Relaxed structures from a DFT study of these cases:
- tetraisopropoxohafnium adsorbed on amorphous Al2O3 with 7.2 OH per nm²
- the reaction O-H* + Hf(OiPr)4 → O-Hf(OiPr)3* + iPrOH (Hf(OiPr)4 = tetraisopropoxohafnium) on amorphous Al2O3 with 7.2 OH per nm²
- the reaction Hf(OiPr)4 → Hf(OiPr)3* + OiPr* (Hf(OiPr)4 = tetraisopropoxohafnium) on amorphous Al2O3 with 7.2 OH per nm²

They can include metastable forms and reference structures, such as a clean host or a free molecule. Learned potentials proposed many of the starting structures, and made any amorphous part.

A slab (Al72H28O122), relaxed in r2SCAN+rVV10 with the first 104 atoms held:
222
Lattice="14.9465 0 0 -0.4733 14.8365 0 0 0 35" pbc="T T F"
H 10.179 3.767 6
H 2.469 11.185 6
H 1.038 0.044 6.198
H 8.275 7.462 6.198
H 3.041 3.541 6.731
H 10.277 10.959 6.731
O 0.355 0.411 6.761
O 10.582 3.503 6.828
O 7.592 7.829 6.761
O 2.872 10.921 6.828
H 12.92 3.476 7.071
H 5.21 10.894 7.071
O 3.419 3.941 7.52
O 10.655 11.36 7.52
H 5.532 0.909 7.611
H 12.769 8.327 7.611
O 12.959 4.206 7.703
H 6.51 6.627 7.696
O 5.249 11.624 7.703
H 13.746 14.045 7.696
O 0.908 3.279 7.923
O 9.609 5.759 7.856
O 8.144 10.697 7.923
O 1.899 13.177 7.856
O 2.869 1.349 8.008
O 5.553 1.782 8.013
O 10.106 8.767 8.008
O 12.79 9.2 8.013
O 9.796 0.95 8.106
Al 0.861 1.464 8.097
Al 9.611 2.621 8.104
O 7.967 3.343 8.13
Al 11.228 4.802 8.081
O 2.086 8.368 8.106
Al 8.097 8.882 8.097
Al 1.901 10.039 8.104
O 0.257 10.761 8.13
Al 3.518 12.22 8.081
O 6.422 5.827 8.281
O 13.659 13.245 8.281
Al 8.092 5.105 8.485
Al 0.382 12.523 8.485
Al 4.02 2.601 8.626
O 11.853 6.381 8.639
Al 11.257 10.019 8.626
O 4.143 13.8 8.639
O 14.058 1.818 8.656
O 6.348 9.236 8.656
Al 2.06 4.405 8.78
Al 10.14 7.227 8.85
Al 9.296 11.824 8.78
Al 2.43 14.646 8.85
Al 14.329 3.702 8.858
Al 6.62 11.12 8.858
O 3.364 5.818 9.201
O 10.6 13.236 9.201
Al 6.812 2.434 9.336
O 10.482 3.667 9.326
Al 14.048 9.853 9.336
O 2.772 11.086 9.326
Al 10.332 0.011 9.432
O 1.192 0.202 9.424
Al 2.622 7.429 9.432
O 8.428 7.62 9.424
O 5.396 3.583 9.509
O 0.506 5.039 9.528
Al 5.085 5.312 9.5
O 12.633 11.001 9.509
O 7.743 12.458 9.528
Al 12.322 12.73 9.5
O 2.82 3.28 9.972
O 10.057 10.698 9.972
Al 12.64 7.015 10.114
Al 4.93 14.433 10.114
O 6.635 0.832 10.174
Al 13.199 1.684 10.16
O 8.344 5.219 10.245
O 13.872 8.251 10.174
Al 5.489 9.102 10.16
O 0.634 12.638 10.245
O 11.574 0.961 10.329
O 3.864 8.38 10.329
O 13.266 3.426 10.36
O 5.556 10.844 10.36
O 3.74 0.205 10.503
O 10.977 7.623 10.503
O 8.234 2.634 10.619
O 0.524 10.052 10.619
Al 7.493 6.852 10.739
O 1.411 7.275 10.674
Al -0.216 14.27 10.739
O 8.648 14.694 10.674
Al 9.451 3.925 10.782
Al 1.741 11.344 10.782
O 5.783 6.028 10.955
O 13.02 13.446 10.955
O 13.334 5.786 11.122
O 5.624 13.205 11.122
Al 0.322 5.853 11.183
Al 7.559 13.271 11.183
O 14.385 0.993 11.252
O 6.675 8.411 11.252
Al 7.978 1.094 11.604
Al 0.268 8.512 11.604
Al 2.664 3.559 11.641
Al 9.9 10.975 11.642
Al 12.512 4.327 11.702
Al 4.796 11.752 11.705
O 10.706 4.46 11.955
O 2.993 11.869 11.954
Al 2.946 0.417 12.091
Al 11.053 0.917 12.084
Al 10.178 7.832 12.089
Al 3.343 8.332 12.08
O 1.129 4.378 12.196
O 8.622 6.933 12.21
O 8.365 11.792 12.194
O 0.909 14.376 12.204
O 4.009 4.34 12.497
O 11.249 11.751 12.504
O 9.553 1.698 12.571
O 2.83 2.111 12.582
O 0.144 6.919 12.619
O 1.838 9.115 12.569
O 10.059 9.521 12.579
O 7.384 14.337 12.621
O 12.367 2.035 12.667
Al 5.188 5.746 12.69
O 4.65 9.45 12.669
Al 12.428 13.173 12.684
O 6.649 1.698 12.776
O 13.909 9.105 12.807
Al 13.966 1.229 12.902
Al 6.245 8.654 12.898
O 3.715 6.916 13.067
O 10.96 14.332 13.063
O 11.388 7.203 13.175
O 3.686 14.626 13.17
O 6.653 4.767 13.322
O 13.89 12.183 13.303
O 12.7 4.531 13.511
O 6.231 7.063 13.531
O 4.987 11.94 13.513
O 13.473 14.47 13.522
Al 7.822 6.287 13.709
Al 0.142 13.715 13.72
Al 5.435 0.785 13.787
Al 6.654 3.111 13.837
Al 10.837 4.851 13.813
Al 12.663 8.196 13.8
Al 13.844 10.546 13.799
Al 3.097 12.286 13.829
Al 0.691 3.828 13.876
Al 7.915 11.257 13.873
O 14.481 2.512 13.96
Al 3.673 3.416 14.034
O 6.78 9.919 13.962
Al 10.896 10.847 14.047
Al 9.487 2.049 14.315
O 9.113 5.162 14.348
Al 0.34 6.86 14.322
Al 1.809 9.458 14.301
Al 7.577 14.288 14.326
O 1.437 12.662 14.357
O 5.07 2.453 14.505
Al 12.565 2.784 14.457
O 10.804 3.168 14.539
O 12.3 9.873 14.496
Al 4.849 10.214 14.46
O 3.087 10.585 14.543
H 8.689 4.245 14.663
O 8.088 2.936 14.803
O 2.065 3.118 14.793
O 0.109 5.192 14.803
O 0.374 10.39 14.806
O 9.287 10.535 14.791
O 7.346 12.616 14.807
O 9.5 0.327 14.883
O 3.97 5.077 14.903
Al 3.506 6.969 14.935
O 13.633 7.212 14.928
O 8.57 7.463 14.918
O 1.77 7.76 14.883
H 0.773 11.337 14.867
O 11.193 12.492 14.912
Al 10.744 14.394 14.931
O 5.924 14.636 14.924
O 1.248 0.086 14.956
Al 13.164 5.426 15.096
Al 5.443 12.852 15.101
O 12.313 1.09 15.174
O 4.592 8.51 15.176
O 11.39 5.753 15.336
O 3.692 13.169 15.353
Al 1.549 1.644 15.687
Al 8.765 9.052 15.657
Al 2.086 13.85 15.796
O 13.116 3.786 15.944
H 4.012 5.011 15.873
Al 9.863 6.511 15.858
O 5.41 11.198 15.94
H 11.219 12.448 15.886
H 12.604 0.984 16.089
H 4.894 8.414 16.088
H 13.93 3.408 16.341
H 6.212 10.814 16.349
O 3.014 0.819 16.371
O 10.276 8.294 16.36
O 3.558 6.662 16.689
O 10.841 14.094 16.695
O 0.375 2.267 16.814
O 7.582 9.598 16.801
H 3.734 1.106 16.931
H 10.805 8.558 17.113
O 1.456 13.061 17.192
O 9.178 5.873 17.294
H 3.013 7.177 17.282
H 10.215 14.522 17.277
H 9.288 4.955 17.534
H 7.406 9.065 17.578
H 0.22 1.829 17.65
H 0.909 13.498 17.84

A slab (Al72H28O122), relaxed in r2SCAN+rVV10 with the first 104 atoms held:
222
Lattice="14.9465 0 0 -0.4733 14.8365 0 0 0 35" pbc="T T F"
H 10.179 3.767 6
H 2.469 11.185 6
H 1.038 0.044 6.198
H 8.275 7.462 6.198
H 3.041 3.541 6.731
H 10.277 10.959 6.731
O 0.355 0.411 6.761
O 10.582 3.503 6.828
O 7.592 7.829 6.761
O 2.872 10.921 6.828
H 12.92 3.476 7.071
H 5.21 10.894 7.071
O 3.419 3.941 7.52
O 10.655 11.36 7.52
H 5.532 0.909 7.611
H 12.769 8.327 7.611
O 12.959 4.206 7.703
H 6.51 6.627 7.696
O 5.249 11.624 7.703
H 13.746 14.045 7.696
O 0.908 3.279 7.923
O 9.609 5.759 7.856
O 8.144 10.697 7.923
O 1.899 13.177 7.856
O 2.869 1.349 8.008
O 5.553 1.782 8.013
O 10.106 8.767 8.008
O 12.79 9.2 8.013
O 9.796 0.95 8.106
Al 0.861 1.464 8.097
Al 9.611 2.621 8.104
O 7.967 3.343 8.13
Al 11.228 4.802 8.081
O 2.086 8.368 8.106
Al 8.097 8.882 8.097
Al 1.901 10.039 8.104
O 0.257 10.761 8.13
Al 3.518 12.22 8.081
O 6.422 5.827 8.281
O 13.659 13.245 8.281
Al 8.092 5.105 8.485
Al 0.382 12.523 8.485
Al 4.02 2.601 8.626
O 11.853 6.381 8.639
Al 11.257 10.019 8.626
O 4.143 13.8 8.639
O 14.058 1.818 8.656
O 6.348 9.236 8.656
Al 2.06 4.405 8.78
Al 10.14 7.227 8.85
Al 9.296 11.824 8.78
Al 2.43 14.646 8.85
Al 14.329 3.702 8.858
Al 6.62 11.12 8.858
O 3.364 5.818 9.201
O 10.6 13.236 9.201
Al 6.812 2.434 9.336
O 10.482 3.667 9.326
Al 14.048 9.853 9.336
O 2.772 11.086 9.326
Al 10.332 0.011 9.432
O 1.192 0.202 9.424
Al 2.622 7.429 9.432
O 8.428 7.62 9.424
O 5.396 3.583 9.509
O 0.506 5.039 9.528
Al 5.085 5.312 9.5
O 12.633 11.001 9.509
O 7.743 12.458 9.528
Al 12.322 12.73 9.5
O 2.82 3.28 9.972
O 10.057 10.698 9.972
Al 12.64 7.015 10.114
Al 4.93 14.433 10.114
O 6.635 0.832 10.174
Al 13.199 1.684 10.16
O 8.344 5.219 10.245
O 13.872 8.251 10.174
Al 5.489 9.102 10.16
O 0.634 12.638 10.245
O 11.574 0.961 10.329
O 3.864 8.38 10.329
O 13.266 3.426 10.36
O 5.556 10.844 10.36
O 3.74 0.205 10.503
O 10.977 7.623 10.503
O 8.234 2.634 10.619
O 0.524 10.052 10.619
Al 7.493 6.852 10.739
O 1.411 7.275 10.674
Al -0.216 14.27 10.739
O 8.648 14.694 10.674
Al 9.451 3.925 10.782
Al 1.741 11.344 10.782
O 5.783 6.028 10.955
O 13.02 13.446 10.955
O 13.334 5.786 11.122
O 5.624 13.205 11.122
Al 0.322 5.853 11.183
Al 7.559 13.271 11.183
O 14.385 0.993 11.252
O 6.675 8.411 11.252
Al 7.978 1.094 11.604
Al 0.268 8.512 11.604
Al 2.664 3.558 11.642
Al 9.902 10.975 11.642
Al 12.512 4.325 11.703
Al 4.795 11.752 11.705
O 10.706 4.461 11.956
O 2.992 11.868 11.957
Al 2.947 0.416 12.093
Al 11.053 0.919 12.084
Al 10.179 7.833 12.089
Al 3.344 8.331 12.079
O 1.127 4.38 12.192
O 8.622 6.935 12.21
O 8.366 11.793 12.193
O 0.911 14.372 12.202
O 4.007 4.343 12.498
O 11.25 11.753 12.503
O 9.553 1.701 12.569
O 2.831 2.109 12.582
O 0.143 6.92 12.619
O 1.841 9.116 12.566
O 10.061 9.523 12.58
O 7.387 14.335 12.621
O 12.366 2.039 12.664
Al 5.188 5.746 12.69
O 4.65 9.449 12.671
Al 12.429 13.176 12.685
O 6.649 1.694 12.777
O 13.91 9.107 12.807
Al 13.963 1.231 12.902
Al 6.247 8.654 12.898
O 3.714 6.917 13.068
O 10.961 14.335 13.064
O 11.389 7.205 13.176
O 3.681 14.623 13.18
O 6.657 4.769 13.314
O 13.894 12.186 13.301
O 12.699 4.533 13.513
O 6.231 7.064 13.532
O 4.987 11.939 13.514
O 13.475 14.473 13.524
Al 7.823 6.287 13.708
Al 0.144 13.72 13.72
Al 5.429 0.79 13.796
Al 6.656 3.113 13.83
Al 10.837 4.851 13.814
Al 12.663 8.199 13.8
Al 13.845 10.55 13.797
Al 3.1 12.287 13.832
Al 0.687 3.835 13.871
Al 7.917 11.257 13.872
O 14.479 2.517 13.956
Al 3.675 3.423 14.038
O 6.78 9.921 13.962
Al 10.898 10.85 14.047
Al 9.488 2.052 14.312
Al 0.337 6.864 14.321
Al 1.809 9.458 14.295
Al 7.579 14.291 14.326
O 9.114 5.164 14.35
O 1.438 12.664 14.366
O 5.075 2.463 14.5
Al 12.567 2.787 14.459
O 10.806 3.168 14.539
O 12.303 9.877 14.497
Al 4.851 10.212 14.46
O 3.087 10.586 14.55
H 8.687 4.243 14.662
O 8.09 2.943 14.798
O 2.062 3.136 14.787
O 0.107 5.197 14.803
O 0.382 10.403 14.797
O 9.288 10.537 14.791
H 0.786 11.357 14.826
O 7.346 12.616 14.805
O 1.263 0.096 14.941
O 9.501 0.331 14.88
O 3.981 5.085 14.905
Al 3.505 6.971 14.935
O 13.631 7.216 14.93
O 8.57 7.466 14.915
O 1.768 7.763 14.884
O 11.199 12.493 14.91
Al 10.744 14.396 14.933
O 5.925 14.636 14.924
Al 13.163 5.429 15.098
Al 5.45 12.852 15.099
O 12.319 1.092 15.173
O 4.59 8.509 15.178
O 11.39 5.754 15.337
O 3.699 13.161 15.362
Al 1.56 1.655 15.68
Al 8.768 9.053 15.656
Al 2.107 13.893 15.783
O 13.119 3.788 15.946
H 4.028 5.018 15.875
Al 9.861 6.512 15.856
O 5.413 11.197 15.943
H 11.233 12.445 15.883
H 12.671 0.963 16.063
H 4.872 8.414 16.097
O 3.081 0.867 16.279
H 13.93 3.411 16.349
H 6.217 10.809 16.346
O 10.278 8.295 16.359
O 3.555 6.673 16.693
O 10.831 14.081 16.689
O 0.392 2.25 16.824
O 7.584 9.597 16.801
H 3.694 1.115 16.97
H 10.802 8.558 17.115
O 9.173 5.88 17.294
H 2.963 7.144 17.277
O 1.412 13.31 17.251
H 10.282 14.58 17.292
H 9.281 4.963 17.539
H 0.193 1.706 17.587
H 7.402 9.054 17.569
H 1.808 12.575 17.716

A slab (Al72C12H56HfO126), relaxed in r2SCAN+rVV10 with the first 104 atoms held:
267
Lattice="14.9465 0 0 -0.4733 14.8365 0 0 0 35" pbc="T T F"
H 10.179 3.767 6
H 2.469 11.185 6
H 1.038 0.044 6.198
H 8.275 7.462 6.198
H 3.041 3.541 6.731
H 10.277 10.959 6.731
O 0.355 0.411 6.761
O 10.582 3.503 6.828
O 7.592 7.829 6.761
O 2.872 10.921 6.828
H 12.92 3.476 7.071
H 5.21 10.894 7.071
O 3.419 3.941 7.52
O 10.655 11.36 7.52
H 5.532 0.909 7.611
H 12.769 8.327 7.611
O 12.959 4.206 7.703
H 6.51 6.627 7.696
O 5.249 11.624 7.703
H 13.746 14.045 7.696
O 0.908 3.279 7.923
O 9.609 5.759 7.856
O 8.144 10.697 7.923
O 1.899 13.177 7.856
O 2.869 1.349 8.008
O 5.553 1.782 8.013
O 10.106 8.767 8.008
O 12.79 9.2 8.013
O 9.796 0.95 8.106
Al 0.861 1.464 8.097
Al 9.611 2.621 8.104
O 7.967 3.343 8.13
Al 11.228 4.802 8.081
O 2.086 8.368 8.106
Al 8.097 8.882 8.097
Al 1.901 10.039 8.104
O 0.257 10.761 8.13
Al 3.518 12.22 8.081
O 6.422 5.827 8.281
O 13.659 13.245 8.281
Al 8.092 5.105 8.485
Al 0.382 12.523 8.485
Al 4.02 2.601 8.626
O 11.853 6.381 8.639
Al 11.257 10.019 8.626
O 4.143 13.8 8.639
O 14.058 1.818 8.656
O 6.348 9.236 8.656
Al 2.06 4.405 8.78
Al 10.14 7.227 8.85
Al 9.296 11.824 8.78
Al 2.43 14.646 8.85
Al 14.329 3.702 8.858
Al 6.62 11.12 8.858
O 3.364 5.818 9.201
O 10.6 13.236 9.201
Al 6.812 2.434 9.336
O 10.482 3.667 9.326
Al 14.048 9.853 9.336
O 2.772 11.086 9.326
Al 10.332 0.011 9.432
O 1.192 0.202 9.424
Al 2.622 7.429 9.432
O 8.428 7.62 9.424
O 5.396 3.583 9.509
O 0.506 5.039 9.528
Al 5.085 5.312 9.5
O 12.633 11.001 9.509
O 7.743 12.458 9.528
Al 12.322 12.73 9.5
O 2.82 3.28 9.972
O 10.057 10.698 9.972
Al 12.64 7.015 10.114
Al 4.93 14.433 10.114
O 6.635 0.832 10.174
Al 13.199 1.684 10.16
O 8.344 5.219 10.245
O 13.872 8.251 10.174
Al 5.489 9.102 10.16
O 0.634 12.638 10.245
O 11.574 0.961 10.329
O 3.864 8.38 10.329
O 13.266 3.426 10.36
O 5.556 10.844 10.36
O 3.74 0.205 10.503
O 10.977 7.623 10.503
O 8.234 2.634 10.619
O 0.524 10.052 10.619
Al 7.493 6.852 10.739
O 1.411 7.275 10.674
Al -0.216 14.27 10.739
O 8.648 14.694 10.674
Al 9.451 3.925 10.782
Al 1.741 11.344 10.782
O 5.783 6.028 10.955
O 13.02 13.446 10.955
O 13.334 5.786 11.122
O 5.624 13.205 11.122
Al 0.322 5.853 11.183
Al 7.559 13.271 11.183
O 14.385 0.993 11.252
O 6.675 8.411 11.252
Al 7.978 1.094 11.604
Al 0.268 8.512 11.604
Al 2.669 3.529 11.643
Al 9.887 10.974 11.643
Al 12.508 4.33 11.7
Al 4.8 11.745 11.675
O 3.009 11.905 11.905
O 10.704 4.46 11.954
Al 2.941 0.379 12.092
Al 11.039 0.912 12.081
Al 10.169 7.827 12.088
Al 3.29 8.348 12.106
O 1.13 4.342 12.203
O 8.615 6.925 12.21
O 8.366 11.813 12.211
O 0.884 14.411 12.2
O 4.008 4.313 12.493
O 11.253 11.738 12.5
O 9.544 1.7 12.568
O 2.879 2.07 12.581
O 0.14 6.909 12.612
O 4.631 9.458 12.627
O 10.048 9.518 12.579
O 7.373 14.343 12.615
O 6.602 1.692 12.74
O 12.354 2.023 12.674
Al 5.175 5.734 12.68
O 1.824 9.131 12.725
O 13.847 9.086 12.734
Al 12.412 13.176 12.675
Al 13.951 1.219 12.899
Al 6.221 8.64 12.892
O 3.737 6.909 13.04
O 10.941 14.322 13.052
O 11.37 7.18 13.177
O 6.634 4.755 13.323
O 13.902 12.191 13.282
O 3.627 14.521 13.259
O 5.004 11.942 13.447
O 12.691 4.521 13.511
O 6.222 7.057 13.547
O 13.453 14.46 13.511
Al 7.812 6.277 13.708
Al 13.792 10.536 13.692
Al 3.247 12.459 13.737
Al 0.127 13.694 13.695
Al 5.426 0.756 13.763
Al 6.627 3.093 13.827
Al 10.83 4.858 13.812
Al 12.658 8.175 13.783
Al 0.68 3.798 13.88
O 6.752 9.945 13.918
Al 7.874 11.297 13.894
O 14.465 2.485 13.977
Al 3.657 3.388 14.035
Al 10.866 10.828 14.04
O 1.588 12.819 14.215
Al 9.476 2.045 14.313
O 9.1 5.151 14.346
Al 0.366 6.827 14.309
Al 4.876 10.302 14.302
Al 7.553 14.286 14.315
O 5.045 2.411 14.504
Al 12.545 2.771 14.461
O 10.788 3.171 14.54
O 12.279 9.86 14.462
Al 1.852 9.453 14.594
O 3.114 10.728 14.642
H 8.676 4.238 14.651
O 8.063 2.915 14.786
O 2.044 3.043 14.789
O 0.096 5.161 14.798
O 0.237 10.294 14.762
O 9.253 10.535 14.789
O 9.485 0.321 14.866
O 3.916 5.033 14.88
Al 3.563 6.966 14.912
O 13.645 7.199 14.908
O 8.573 7.456 14.902
O 1.813 7.637 14.889
O 11.17 12.48 14.905
O 7.355 12.639 14.885
Al 10.715 14.382 14.921
O 5.927 14.7 14.919
O 1.103 0.035 15.055
Al 13.161 5.419 15.089
O 4.52 8.618 15.096
O 12.28 1.075 15.182
O 11.385 5.758 15.338
H 0.433 11.03 15.366
Al 8.731 9.048 15.638
O 3.741 13.052 15.578
Al 1.483 1.612 15.714
Al 5.609 13.042 15.681
Al 2.053 13.844 15.667
H 4.071 5.008 15.843
O 13.097 3.778 15.946
Al 9.859 6.52 15.863
O 5.347 11.156 15.939
H 11.177 12.448 15.88
H 12.455 1.002 16.129
H 4.712 8.663 16.053
H 13.913 3.412 16.348
O 2.956 0.7 16.38
O 10.236 8.31 16.384
H 6.083 10.678 16.405
O 3.834 6.643 16.635
O 1.866 9.75 16.579
H 0.138 8.673 16.729
O 7.478 9.566 16.72
O 10.798 14.102 16.698
H 3.785 0.975 16.781
O 1.481 12.606 16.828
O 0.392 2.291 16.88
Hf 3.337 11.157 16.942
H 5.923 1.152 17.171
H 10.681 8.554 17.196
H 10.046 14.359 17.232
H 7.492 14.669 17.164
O 9.181 5.882 17.303
H 3.871 7.369 17.26
H 7.06 8.898 17.269
C 0.847 9.152 17.413
O 5.925 13.336 17.37
H 9.248 4.952 17.513
H 0.125 1.788 17.649
H 14.57 10.949 17.552
H 1.285 12.804 17.746
H 1.913 7.304 17.76
O 4.366 9.604 17.773
C 6.702 14.386 17.886
C 6.32 0.79 18.124
C 0.096 10.212 18.202
C 1.427 8.095 18.33
H 6.898 1.602 18.571
H 5.964 7.65 18.67
O 3.256 11.96 18.692
H 2.502 14.519 18.726
H 5.493 0.543 18.798
H 14.265 9.734 18.801
H 0.624 7.652 18.924
H 0.774 10.731 18.886
H 2.152 8.538 19.017
H 6.85 10.088 18.986
H 7.981 13.023 18.958
C 4.785 9.419 19.122
H 4.329 7.291 19.228
H 5.688 11.389 19.208
C 7.399 13.925 19.158
C 5.175 7.968 19.359
C 5.923 10.363 19.492
H 8.063 14.699 19.55
H 4.403 13.259 19.733
C 2.39 13.986 19.671
H 3.929 9.651 19.773
C 3.389 12.841 19.78
H 1.364 13.608 19.752
H 6.662 13.684 19.93
H 5.552 7.841 20.376
H 2.537 14.702 20.482
H 6.106 10.329 20.569
H 2.224 11.624 21.125
C 3.211 12.093 21.091
H 3.966 11.318 21.204
H 3.294 12.78 21.936

A slab (Al72C9H48HfO125), relaxed in r2SCAN+rVV10 with the first 104 atoms held:
255
Lattice="14.9465 0 0 -0.4733 14.8365 0 0 0 35" pbc="T T F"
H 10.179 3.767 6
H 2.469 11.185 6
H 1.038 0.044 6.198
H 8.275 7.462 6.198
H 3.041 3.541 6.731
H 10.277 10.959 6.731
O 0.355 0.411 6.761
O 10.582 3.503 6.828
O 7.592 7.829 6.761
O 2.872 10.921 6.828
H 12.92 3.476 7.071
H 5.21 10.894 7.071
O 3.419 3.941 7.52
O 10.655 11.36 7.52
H 5.532 0.909 7.611
H 12.769 8.327 7.611
O 12.959 4.206 7.703
H 6.51 6.627 7.696
O 5.249 11.624 7.703
H 13.746 14.045 7.696
O 0.908 3.279 7.923
O 9.609 5.759 7.856
O 8.144 10.697 7.923
O 1.899 13.177 7.856
O 2.869 1.349 8.008
O 5.553 1.782 8.013
O 10.106 8.767 8.008
O 12.79 9.2 8.013
O 9.796 0.95 8.106
Al 0.861 1.464 8.097
Al 9.611 2.621 8.104
O 7.967 3.343 8.13
Al 11.228 4.802 8.081
O 2.086 8.368 8.106
Al 8.097 8.882 8.097
Al 1.901 10.039 8.104
O 0.257 10.761 8.13
Al 3.518 12.22 8.081
O 6.422 5.827 8.281
O 13.659 13.245 8.281
Al 8.092 5.105 8.485
Al 0.382 12.523 8.485
Al 4.02 2.601 8.626
O 11.853 6.381 8.639
Al 11.257 10.019 8.626
O 4.143 13.8 8.639
O 14.058 1.818 8.656
O 6.348 9.236 8.656
Al 2.06 4.405 8.78
Al 10.14 7.227 8.85
Al 9.296 11.824 8.78
Al 2.43 14.646 8.85
Al 14.329 3.702 8.858
Al 6.62 11.12 8.858
O 3.364 5.818 9.201
O 10.6 13.236 9.201
Al 6.812 2.434 9.336
O 10.482 3.667 9.326
Al 14.048 9.853 9.336
O 2.772 11.086 9.326
Al 10.332 0.011 9.432
O 1.192 0.202 9.424
Al 2.622 7.429 9.432
O 8.428 7.62 9.424
O 5.396 3.583 9.509
O 0.506 5.039 9.528
Al 5.085 5.312 9.5
O 12.633 11.001 9.509
O 7.743 12.458 9.528
Al 12.322 12.73 9.5
O 2.82 3.28 9.972
O 10.057 10.698 9.972
Al 12.64 7.015 10.114
Al 4.93 14.433 10.114
O 6.635 0.832 10.174
Al 13.199 1.684 10.16
O 8.344 5.219 10.245
O 13.872 8.251 10.174
Al 5.489 9.102 10.16
O 0.634 12.638 10.245
O 11.574 0.961 10.329
O 3.864 8.38 10.329
O 13.266 3.426 10.36
O 5.556 10.844 10.36
O 3.74 0.205 10.503
O 10.977 7.623 10.503
O 8.234 2.634 10.619
O 0.524 10.052 10.619
Al 7.493 6.852 10.739
O 1.411 7.275 10.674
Al -0.216 14.27 10.739
O 8.648 14.694 10.674
Al 9.451 3.925 10.782
Al 1.741 11.344 10.782
O 5.783 6.028 10.955
O 13.02 13.446 10.955
O 13.334 5.786 11.122
O 5.624 13.205 11.122
Al 0.322 5.853 11.183
Al 7.559 13.271 11.183
O 14.385 0.993 11.252
O 6.675 8.411 11.252
Al 7.978 1.094 11.604
Al 0.268 8.512 11.604
Al 2.648 3.533 11.644
Al 12.506 4.33 11.699
Al 9.893 10.942 11.655
Al 4.817 11.753 11.715
O 3.01 11.891 11.944
O 10.704 4.454 11.953
Al 2.927 0.388 12.08
Al 11.04 0.921 12.081
Al 10.158 7.813 12.078
Al 3.38 8.352 12.1
O 1.115 4.364 12.195
O 8.608 6.896 12.202
O 8.359 11.815 12.158
O 0.901 14.347 12.204
O 3.978 4.327 12.507
O 11.231 11.755 12.524
O 9.54 1.702 12.57
O 2.823 2.074 12.578
O 0.142 6.925 12.62
O 1.87 9.126 12.564
O 9.947 9.479 12.565
O 7.394 14.335 12.624
O 6.585 1.662 12.736
O 12.354 2.048 12.662
Al 5.167 5.733 12.678
O 4.738 9.453 12.733
Al 12.424 13.184 12.692
O 13.888 9.13 12.775
Al 13.947 1.251 12.895
Al 6.327 8.631 12.926
O 3.712 6.913 13.062
O 10.956 14.345 13.071
O 11.388 7.234 13.164
O 3.621 14.513 13.189
O 6.602 4.717 13.314
O 13.902 12.204 13.306
O 12.677 4.527 13.515
O 6.22 7.026 13.519
O 5.029 11.921 13.523
O 13.468 14.498 13.531
Al 7.794 6.205 13.677
Al 0.109 13.721 13.706
Al 5.396 0.728 13.762
Al 6.607 3.056 13.821
Al 10.8 4.816 13.817
Al 12.65 8.243 13.778
Al 13.909 10.551 13.825
Al 7.957 11.329 13.836
Al 3.199 12.402 13.794
Al 0.669 3.852 13.879
O 14.473 2.519 13.969
Al 3.654 3.414 14.049
O 7.176 9.73 14
Al 10.974 10.973 14.123
Al 9.461 2.033 14.316
O 9.069 5.072 14.272
Al 0.32 6.894 14.325
Al 1.763 9.496 14.304
O 1.426 12.63 14.349
Al 7.556 14.285 14.331
O 5.021 2.4 14.489
Al 12.555 2.799 14.465
O 12.323 9.917 14.508
Al 4.744 10.236 14.478
O 3.039 10.653 14.525
O 10.787 3.14 14.552
H 8.651 4.192 14.624
H 1.037 11.72 14.65
O 8.027 2.855 14.799
O 2.035 3.116 14.793
O 0.087 5.217 14.802
O 0.368 10.369 14.812
O 9.358 10.708 14.782
O 7.381 12.617 14.843
O 1.316 0.063 14.919
O 9.499 0.32 14.882
O 3.937 5.069 14.916
Al 3.482 6.973 14.923
O 13.603 7.235 14.916
O 8.523 7.379 14.867
O 1.77 7.767 14.876
O 11.382 12.592 14.934
O 5.906 14.641 14.897
Al 10.752 14.431 14.95
Al 13.131 5.458 15.075
O 12.338 1.108 15.187
O 4.573 8.511 15.164
Al 8.618 9.102 15.245
O 11.344 5.765 15.312
Al 5.473 12.881 15.396
O 3.672 13.184 15.403
Al 1.501 1.642 15.667
Al 9.894 6.654 15.842
O 13.086 3.824 15.944
H 3.962 5.023 15.888
O 5.506 11.054 15.855
H 11.526 12.541 15.894
Al 2.119 13.923 15.876
H 12.789 0.96 16.026
H 4.842 8.426 16.088
O 10.223 8.456 16.066
O 2.973 0.867 16.426
H 13.886 3.445 16.361
H 10.855 8.918 16.617
O 3.548 6.689 16.693
O 10.809 14.111 16.71
O 0.282 2.177 16.787
O 7.636 9.413 16.756
H 3.548 1.153 17.135
H 2.88 7.1 17.241
H 10.301 11.121 17.227
O 5.933 13.073 17.201
H 5.765 0.161 17.307
O 9.256 6.11 17.341
O 1.409 13.278 17.306
H 10.377 14.73 17.297
H 8.243 0.135 17.386
H 3.265 9.51 17.409
H 1.278 12.336 17.406
H 7.967 8.831 17.454
H 0.156 1.678 17.596
Hf 6.575 11.114 17.585
H 9.475 5.248 17.69
H 3.162 11.227 17.816
C 5.808 14.286 17.962
C 3.09 10.217 18.226
C 7.651 0.009 18.295
C 10.458 11.063 18.306
H 11.478 11.38 18.536
H 10.328 10.027 18.633
H 2.076 10.059 18.603
O 8.146 11.614 18.591
H 9.643 12.991 18.681
H 7.554 0.983 18.778
O 5.407 10.349 18.876
H 3.983 13.614 18.899
H 4.377 7.893 19.034
C 9.445 11.961 19.001
H 7.708 14.169 18.968
C 4.961 14.005 19.188
C 4.109 10.01 19.334
H 5.289 0.08 19.773
C 4.13 8.581 19.846
H 5.457 13.27 19.829
H 3.877 10.691 20.164
H 3.154 8.305 20.25
C 9.536 11.869 20.514
H 4.876 8.47 20.634
H 9.327 10.847 20.841
H 10.532 12.151 20.862
H 8.805 12.532 20.981
